Relaxed crystal structures

Ti5In2 (C2/m), relaxed in r2SCAN:
{"group": "C2/m", "cell": {"a": 9.804, "b": 4.009, "c": 6.593, "beta": 94.22}, "sites": [["Ti", "2a", 0, 0, 0], ["Ti", "4i", 0.146, 0, 0.4175], ["Ti", "4i", 0.2832, 0, 0.8564], ["In", "4i", 0.4264, 0, 0.2826]]}

Ti2In4N (P-3m1), no spin, relaxed in r2SCAN:
{"group": "P-3m1", "cell": {"a": 3.169, "c": 15.523}, "sites": [["N", "1a", 0, 0, 0], ["Ti", "2d", "1/3", "2/3", 0.0673], ["In", "2d", "2/3", "1/3", 0.2201], ["In", "2d", "1/3", "2/3", 0.3958]]}

Ti5In2 (P21/m), relaxed in r2SCAN:
{"group": "P2_1/m", "cell": {"a": 5.875, "b": 4.794, "c": 18.368, "beta": 92.85}, "sites": [["In", "2e", 0.9088, 0.25, 0.6219], ["Ti", "2e", 0.4113, 0.25, 0.6206], ["Ti", "2e", 0.2207, 0.25, 0.7601], ["Ti", "2e", 0.7053, 0.25, 0.765], ["In", "2e", 0.4828, 0.25, 0.9063], ["Ti", "2e", 0.9841, 0.25, 0.9054], ["Ti", "2e", 0.2552, 0.25, 0.0464], ["Ti", "2e", 0.7706, 0.25, 0.0454], ["In", "2e", 0.0369, 0.25, 0.1882], ["Ti", "2e", 0.5388, 0.25, 0.187], ["Ti", "2e", 0.3468, 0.25, 0.323], ["Ti", "2e", 0.8379, 0.25, 0.3326], ["In", "2e", 0.6197, 0.25, 0.4704], ["Ti", "2e", 0.1162, 0.25, 0.4726]]}
